Relaxed point defects in AlIn2As3 (Cc)

Each is one defect in a periodic cell, named by the atoms that it adds and removes. Nearby atoms may have rearranged, and its site needn't be the most stable one. Unless it was free, the lattice is the bulk crystal's, which may come from another functional.

One interstitial H atom (Al8As24HIn16, charge +1), loosely relaxed in r2SCAN+rVV10:
49
Lattice="-6.0455 -6.298 6.8403 6.0455 -6.298 -6.8403 8.4861 -6.298 6.8598" pbc="T T T"
Al 4.835 -7.255 -3.47
As 3.702 -9.274 -2.682
As 7.14 -7.405 -2.624
As 3.645 -5.353 -2.487
In 3.667 -9.272 -0.081
Al 7.276 -11.571 -0.007
In 7.254 -7.374 0.031
Al 3.629 -5.273 -0.025
As 2.274 -11.466 0.454
As 9.577 -11.514 0.802
As 6.095 -9.587 0.817
As 5.941 -5.222 0.757
As 2.456 -3.29 0.809
As 2.442 -7.196 0.943
As 6.075 -13.479 0.979
H 2.102 -11.226 1.931
Al 6.062 -13.619 3.437
In 9.673 -11.522 3.421
In -1.245 -9.486 3.417
In 6.059 -9.442 3.429
Al 2.454 -7.286 3.408
In -1.2 -5.228 3.433
In 6.035 -5.226 3.371
In 2.45 -3.218 3.423
In 2.443 -11.526 3.972
As 4.913 -15.612 4.236
As 8.374 -13.644 4.225
As 8.54 -9.299 4.232
As -2.532 -7.337 4.23
As 4.744 -7.333 4.224
As 1.238 -9.244 4.256
As 4.974 -11.639 4.43
As 1.253 -5.367 4.376
Al 8.37 -17.85 6.73
In 8.471 -13.631 6.845
In 8.462 -9.379 6.845
In 4.841 -7.335 6.85
In 4.844 -15.684 6.854
Al 4.882 -11.567 6.901
In 1.197 -9.35 6.896
In -2.405 -7.409 6.862
As 3.697 -9.556 7.643
As 7.326 -15.848 7.66
As 7.187 -11.512 7.678
As 3.679 -13.514 7.791
As 7.31 -7.197 7.773
Al 3.646 -13.598 10.259
In 3.641 -9.464 10.257
As 2.444 -11.643 11.135

One interstitial H atom (Al8As24HIn16, charge -1), relaxed in r2SCAN+rVV10:
49
Lattice="-6.0455 -6.298 6.8403 6.0455 -6.298 -6.8403 8.4861 -6.298 6.8598" pbc="T T T"
In 8.448 -9.476 -3.354
Al 4.791 -7.304 -3.344
As 3.665 -9.327 -2.563
As 7.13 -7.34 -2.579
As 3.638 -5.339 -2.429
Al 0.285 -12.071 -0.153
Al 7.27 -11.571 0.039
In 7.335 -7.354 0.048
Al 3.612 -5.271 0.033
In 0.052 -2.969 0.009
In 3.645 -9.347 0.058
In -0.066 -7.448 0.086
As 9.575 -11.499 0.835
As 6.132 -9.552 0.844
As 5.942 -5.252 0.803
As 2.428 -11.485 0.896
As 2.518 -3.258 0.875
As 2.427 -7.203 0.983
As 13.243 -13.54 1.07
In -1.215 -9.509 3.352
In -1.225 -5.242 3.419
In 6.01 -5.209 3.421
Al 6.071 -13.606 3.451
In 2.43 -11.514 3.501
In 9.664 -11.537 3.468
In 6.035 -9.495 3.463
Al 2.421 -7.299 3.45
As 8.513 -9.313 4.245
As -2.511 -7.379 4.229
As 4.894 -15.593 4.28
As 8.366 -13.653 4.294
As 1.251 -9.296 4.266
As 4.731 -7.348 4.251
As 4.893 -11.669 4.43
As 1.235 -5.359 4.412
H -4.994 -7.179 6.182
In 4.979 -15.725 6.912
Al 4.912 -11.595 6.903
In 1.208 -9.406 6.882
In 4.788 -7.35 6.883
In -2.403 -7.33 6.87
As 7.471 -16.12 7.615
As 7.232 -11.5 7.657
As 3.698 -9.6 7.669
As 3.753 -13.554 7.835
As 0.077 -7.227 7.83
Al 3.639 -13.589 10.328
In 3.625 -9.46 10.285
As 2.426 -11.623 11.138

One interstitial H atom (Al8As24HIn16, atomic moments summing to 0.4 μB), loosely relaxed in r2SCAN+rVV10:
49
Lattice="-6.0455 -6.298 6.8403 6.0455 -6.298 -6.8403 8.4861 -6.298 6.8598" pbc="T T T"
Al 4.804 -7.3 -3.471
As 7.112 -7.395 -2.717
As 3.679 -9.304 -2.639
As 3.647 -5.361 -2.5
In 7.252 -7.325 -0.062
Al 7.262 -11.549 0.001
In 3.636 -9.314 -0.022
Al 3.632 -5.266 -0.035
As 2.275 -11.51 0.553
As 9.566 -11.506 0.8
As 6.104 -9.539 0.793
As 5.935 -5.197 0.759
As 2.463 -3.28 0.787
As 2.438 -7.183 0.931
H 2.239 -11.492 2.05
Al 6.084 -13.603 3.41
In 9.668 -11.521 3.423
In -1.26 -9.49 3.382
In 6.088 -9.428 3.399
Al 2.437 -7.269 3.396
In -1.166 -5.217 3.434
In 6.024 -5.216 3.376
In 2.442 -3.19 3.404
As 4.91 -15.588 4.222
As 8.385 -13.659 4.216
As 8.561 -9.28 4.229
As 1.212 -9.224 4.171
As -2.522 -7.331 4.189
As 4.734 -7.336 4.208
As 5.049 -11.623 4.386
As 1.281 -5.341 4.385
In 2.452 -11.505 4.484
Al 8.388 -17.867 6.772
In 4.824 -15.67 6.844
In 8.465 -13.624 6.839
Al 4.879 -11.561 6.843
In 8.466 -9.376 6.843
In 1.181 -9.327 6.814
In -2.409 -7.394 6.811
In 4.814 -7.341 6.838
As 7.311 -15.85 7.63
As 3.675 -9.564 7.632
As 7.18 -11.503 7.68
As 3.669 -13.497 7.775
As 0.021 -7.176 7.797
As 7.277 -7.211 7.77
Al 3.655 -13.582 10.243
In 3.638 -9.488 10.254
As 2.435 -11.656 11.161
